Relaxed structures from a DFT study of Ti(CH2) adsorbed on Si-terminated C54-TiSi2(111)

They can include metastable forms and reference structures, such as a clean host or a free molecule. Learned potentials proposed many of the starting structures, and made any amorphous part.

A slab (CH2Si48Ti25, net moment 0.3 μB), relaxed in rev-vdW-DF2 with the first 30 atoms held:
76
Lattice="11.8869 0 0 -3.2621 11.4608 0 0 0 22.5" pbc="T T F"
Si 0.07 2.651 6
Si 6.014 2.651 6
Si 2.945 6.471 6
Si 8.889 6.471 6
Si -0.123 10.292 6
Si 5.82 10.292 6
Si 3.042 1.896 6.934
Si 8.986 1.896 6.934
Si -0.026 5.716 6.934
Si 5.917 5.716 6.934
Si 2.849 9.536 6.934
Si 8.792 9.536 6.934
Ti 5.072 0.384 7.256
Ti 11.016 0.384 7.256
Ti 2.004 4.204 7.256
Ti 7.947 4.204 7.256
Ti -1.065 8.024 7.256
Ti 4.879 8.024 7.256
Ti -0.968 3.448 8.19
Ti 4.975 3.448 8.19
Ti 1.907 7.269 8.19
Ti 7.85 7.269 8.19
Ti -1.162 11.089 8.19
Ti 4.782 11.089 8.19
Si 1.062 1.936 8.512
Si 7.005 1.936 8.512
Si 3.937 5.757 8.512
Si 9.88 5.757 8.512
Si 0.868 9.577 8.512
Si 6.812 9.577 8.512
Si 0.97 5.029 9.439
Si 4.001 1.213 9.456
Si 9.94 1.2 9.452
Si 6.871 5.02 9.458
Si 3.799 8.84 9.455
Si -2.143 8.852 9.455
Si 8.855 3.432 9.725
Si -0.152 7.276 9.721
Si 5.791 7.263 9.719
Si 2.735 11.09 9.731
Si 8.668 11.097 9.709
Si 2.921 3.45 9.757
Si 5.906 2.689 10.54
Si 2.806 6.491 10.539
Si -0.229 10.327 10.539
Si 8.742 6.529 10.557
Si 5.681 10.324 10.557
Si -0.033 2.697 10.654
Ti -1.096 5.004 10.918
Ti 2.004 1.175 11.122
Ti 7.969 1.196 11.147
Ti 4.869 4.994 11.126
Ti 1.805 8.816 11.127
Ti 7.742 8.819 11.152
Ti 4.94 0.44 11.898
Ti 10.887 0.389 11.888
Ti 7.876 4.258 11.92
Ti -1.197 8.049 11.905
Ti 4.745 8.079 11.883
Ti 1.797 4.266 11.983
Si -2.293 10.344 12.206
Si 3.8 2.729 12.251
Si 9.916 2.775 12.334
Si 6.702 6.54 12.253
Si 0.739 6.59 12.317
Si 3.636 10.39 12.261
Si 6.142 2.634 12.898
Si 3.127 6.41 12.881
Si 0.025 10.234 12.903
Si 5.957 10.266 12.931
Si 9.012 6.428 12.971
Si 0.35 2.087 13.153
Ti -0.812 4.901 13.419
C 0.84 3.594 14.089
H 1.922 3.686 14.314
H 0.287 3.806 15.034

A slab (CH2Si48Ti25), relaxed in rev-vdW-DF2 with the first 30 atoms held:
76
Lattice="11.8869 0 0 -3.2621 11.4608 0 0 0 22.5" pbc="T T F"
Si 0.07 2.651 6
Si 6.014 2.651 6
Si 2.945 6.471 6
Si 8.889 6.471 6
Si -0.123 10.292 6
Si 5.82 10.292 6
Si 3.042 1.896 6.934
Si 8.986 1.896 6.934
Si -0.026 5.716 6.934
Si 5.917 5.716 6.934
Si 2.849 9.536 6.934
Si 8.792 9.536 6.934
Ti 5.072 0.384 7.256
Ti 11.016 0.384 7.256
Ti 2.004 4.204 7.256
Ti 7.947 4.204 7.256
Ti -1.065 8.024 7.256
Ti 4.879 8.024 7.256
Ti -0.968 3.448 8.19
Ti 4.975 3.448 8.19
Ti 1.907 7.269 8.19
Ti 7.85 7.269 8.19
Ti -1.162 11.089 8.19
Ti 4.782 11.089 8.19
Si 1.062 1.936 8.512
Si 7.005 1.936 8.512
Si 3.937 5.757 8.512
Si 9.88 5.757 8.512
Si 0.868 9.577 8.512
Si 6.812 9.577 8.512
Si 4.008 1.205 9.464
Si 9.937 1.196 9.454
Si 0.956 5.032 9.458
Si 6.876 5.021 9.458
Si -2.143 8.849 9.457
Si 3.799 8.844 9.463
Si 2.94 3.443 9.746
Si 8.853 3.432 9.731
Si -0.148 7.27 9.742
Si 5.792 7.272 9.714
Si 2.737 11.091 9.742
Si 8.674 11.098 9.723
Si 5.905 2.695 10.543
Si 2.813 6.49 10.524
Si -0.231 10.337 10.543
Si 5.693 10.338 10.548
Si -0.044 2.702 10.569
Si 8.727 6.551 10.587
Ti -1.129 5.021 10.997
Ti 1.998 1.186 11.144
Ti 7.96 1.188 11.149
Ti 4.873 4.999 11.138
Ti 7.738 8.839 11.126
Ti 1.805 8.8 11.154
Ti 4.944 0.444 11.906
Ti 10.899 0.424 11.901
Ti 1.865 4.272 11.893
Ti 7.872 4.277 11.907
Ti -1.225 8.047 11.906
Ti 4.77 8.072 11.888
Si 6.791 6.557 12.25
Si -2.299 10.365 12.235
Si 3.809 2.737 12.295
Si 9.852 2.759 12.313
Si 3.636 10.38 12.26
Si 0.697 6.535 12.425
Si 6.162 2.635 12.898
Si 3.093 6.441 12.862
Si 0.023 10.219 12.904
Si 5.969 10.256 12.915
Si 0.34 2.475 12.961
Si 9.052 6.424 13.164
Ti -0.845 4.804 13.591
C 9.712 5.827 14.851
H 8.995 5.205 15.411
H -1.803 6.671 15.45

A slab (CH2Si48Ti25), relaxed in rev-vdW-DF2 with the first 30 atoms held:
76
Lattice="11.8869 0 0 -3.2621 11.4608 0 0 0 22.5" pbc="T T F"
Si 0.07 2.651 6
Si 6.014 2.651 6
Si 2.945 6.471 6
Si 8.889 6.471 6
Si -0.123 10.292 6
Si 5.82 10.292 6
Si 3.042 1.896 6.934
Si 8.986 1.896 6.934
Si -0.026 5.716 6.934
Si 5.917 5.716 6.934
Si 2.849 9.536 6.934
Si 8.792 9.536 6.934
Ti 5.072 0.384 7.256
Ti 11.016 0.384 7.256
Ti 2.004 4.204 7.256
Ti 7.947 4.204 7.256
Ti -1.065 8.024 7.256
Ti 4.879 8.024 7.256
Ti -0.968 3.448 8.19
Ti 4.975 3.448 8.19
Ti 1.907 7.269 8.19
Ti 7.85 7.269 8.19
Ti -1.162 11.089 8.19
Ti 4.782 11.089 8.19
Si 1.062 1.936 8.512
Si 7.005 1.936 8.512
Si 3.937 5.757 8.512
Si 9.88 5.757 8.512
Si 0.868 9.577 8.512
Si 6.812 9.577 8.512
Si 3.983 1.201 9.452
Si 9.935 1.21 9.463
Si 0.928 5.027 9.46
Si 6.902 5.04 9.456
Si -2.155 8.847 9.464
Si 3.8 8.862 9.451
Si 8.873 3.451 9.741
Si -0.151 7.274 9.721
Si 5.793 7.281 9.736
Si 2.728 11.096 9.731
Si 8.668 11.096 9.743
Si 2.917 3.449 9.755
Si -0.045 2.695 10.541
Si 5.881 2.68 10.531
Si 2.819 6.527 10.543
Si 8.78 6.509 10.49
Si -0.252 10.331 10.543
Si 5.695 10.34 10.542
Ti 4.888 5.03 11.04
Ti 2.002 1.186 11.137
Ti -1.083 4.995 11.117
Ti 1.804 8.829 11.149
Ti 7.924 1.196 11.151
Ti 7.718 8.789 11.186
Ti 4.918 0.445 11.886
Ti 10.858 0.459 11.904
Ti 1.881 4.285 11.932
Ti 7.779 4.302 11.883
Ti -1.206 8.106 11.877
Ti 4.715 8.084 11.872
Si 9.723 2.76 12.274
Si 0.708 6.559 12.252
Si -2.35 10.397 12.265
Si 3.609 10.395 12.265
Si 3.781 2.749 12.387
Si 6.597 6.56 12.743
Si 9.009 6.45 12.817
Si 0.181 2.634 12.902
Si 6.132 2.62 12.925
Si 3.003 6.475 12.947
Si 5.94 10.245 12.903
Si -0.014 10.284 12.908
Ti 4.907 4.897 13.656
C 6.105 6.269 14.629
H 5.657 7.162 15.089
H 6.996 5.944 15.189

A slab (CH2Si48Ti25), relaxed in rev-vdW-DF2 with the first 30 atoms held:
76
Lattice="11.8869 0 0 -3.2621 11.4608 0 0 0 22.5" pbc="T T F"
Si 0.07 2.651 6
Si 6.014 2.651 6
Si 2.945 6.471 6
Si 8.889 6.471 6
Si -0.123 10.292 6
Si 5.82 10.292 6
Si 3.042 1.896 6.934
Si 8.986 1.896 6.934
Si -0.026 5.716 6.934
Si 5.917 5.716 6.934
Si 2.849 9.536 6.934
Si 8.792 9.536 6.934
Ti 5.072 0.384 7.256
Ti 11.016 0.384 7.256
Ti 2.004 4.204 7.256
Ti 7.947 4.204 7.256
Ti -1.065 8.024 7.256
Ti 4.879 8.024 7.256
Ti -0.968 3.448 8.19
Ti 4.975 3.448 8.19
Ti 1.907 7.269 8.19
Ti 7.85 7.269 8.19
Ti -1.162 11.089 8.19
Ti 4.782 11.089 8.19
Si 1.062 1.936 8.512
Si 7.005 1.936 8.512
Si 3.937 5.757 8.512
Si 9.88 5.757 8.512
Si 0.868 9.577 8.512
Si 6.812 9.577 8.512
Si 9.982 1.209 9.438
Si 3.996 1.2 9.458
Si 0.924 5.02 9.455
Si 6.869 5.032 9.455
Si 3.802 8.84 9.452
Si -2.136 8.853 9.457
Si 2.917 3.443 9.719
Si 8.86 3.455 9.721
Si -0.14 7.27 9.732
Si 5.794 7.277 9.71
Si 2.718 11.073 9.725
Si 8.671 11.09 9.758
Si -0.068 2.671 10.538
Si 8.783 6.507 10.539
Si -0.231 10.33 10.54
Si 5.868 2.709 10.558
Si 2.806 6.504 10.557
Si 5.717 10.337 10.652
Ti 7.917 1.183 10.917
Ti 1.994 1.174 11.127
Ti -1.07 4.995 11.128
Ti 1.832 8.836 11.147
Ti 7.754 8.816 11.124
Ti 4.867 4.999 11.152
Ti 5.001 0.437 11.92
Ti 7.814 4.229 11.906
Ti 1.871 4.259 11.883
Ti 4.75 8.03 11.887
Ti -1.197 8.081 11.898
Ti 10.809 0.448 11.981
Si 6.718 6.524 12.207
Si 3.828 2.72 12.252
Si 9.748 2.768 12.32
Si 0.761 6.57 12.261
Si -2.339 10.369 12.254
Si 3.78 10.416 12.335
Si 0.251 2.592 12.879
Si 3.081 6.447 12.931
Si 9.036 6.416 12.903
Si 0.003 10.276 12.898
Si 6.139 2.606 12.971
Si 6.097 9.729 13.154
Ti 8.2 1.081 13.425
C 6.588 11.233 14.095
H 7.664 11.312 14.342
H 6.016 11.453 15.029

A slab (CH2Si48Ti25), relaxed in rev-vdW-DF2 with the first 30 atoms held:
76
Lattice="11.8869 0 0 -3.2621 11.4608 0 0 0 22.5" pbc="T T F"
Si 0.07 2.651 6
Si 6.014 2.651 6
Si 2.945 6.471 6
Si 8.889 6.471 6
Si -0.123 10.292 6
Si 5.82 10.292 6
Si 3.042 1.896 6.934
Si 8.986 1.896 6.934
Si -0.026 5.716 6.934
Si 5.917 5.716 6.934
Si 2.849 9.536 6.934
Si 8.792 9.536 6.934
Ti 5.072 0.384 7.256
Ti 11.016 0.384 7.256
Ti 2.004 4.204 7.256
Ti 7.947 4.204 7.256
Ti -1.065 8.024 7.256
Ti 4.879 8.024 7.256
Ti -0.968 3.448 8.19
Ti 4.975 3.448 8.19
Ti 1.907 7.269 8.19
Ti 7.85 7.269 8.19
Ti -1.162 11.089 8.19
Ti 4.782 11.089 8.19
Si 1.062 1.936 8.512
Si 7.005 1.936 8.512
Si 3.937 5.757 8.512
Si 9.88 5.757 8.512
Si 0.868 9.577 8.512
Si 6.812 9.577 8.512
Si -2.105 8.849 9.443
Si 3.782 8.856 9.447
Si 3.984 1.212 9.455
Si 9.947 1.209 9.463
Si 0.923 5.033 9.459
Si 6.859 5.023 9.467
Si 8.864 3.445 9.733
Si 2.914 3.453 9.731
Si -0.131 7.278 9.746
Si 2.72 11.101 9.732
Si 8.67 11.083 9.739
Si 5.751 7.26 9.751
Si -0.047 2.701 10.541
Si 5.886 2.689 10.545
Si 2.838 6.53 10.517
Si 8.794 6.481 10.51
Si -0.253 10.325 10.523
Si 5.667 10.325 10.524
Ti 7.717 8.782 10.982
Ti 1.985 1.17 11.137
Ti -1.076 5.009 11.148
Ti 4.87 5.007 11.135
Ti 1.787 8.818 11.132
Ti 7.942 1.181 11.168
Ti 4.91 0.461 11.883
Ti 10.903 0.46 11.905
Ti 1.85 4.28 11.896
Ti 7.81 4.269 11.887
Ti -1.229 8.118 11.885
Ti 4.779 8.122 11.99
Si 9.752 2.748 12.26
Si 3.793 2.76 12.259
Si 0.687 6.58 12.294
Si 3.568 10.38 12.288
Si -2.406 10.358 12.39
Si 6.653 6.545 12.458
Si 0.197 2.627 12.906
Si 6.127 2.657 12.906
Si 9.027 6.438 12.907
Si 3.013 6.462 12.861
Si -0.009 10.27 12.865
Si 5.862 10.448 12.908
Ti 7.714 8.738 13.564
C 6.132 7.441 14.108
H 5.116 7.899 14.222
H 6.159 6.608 14.834
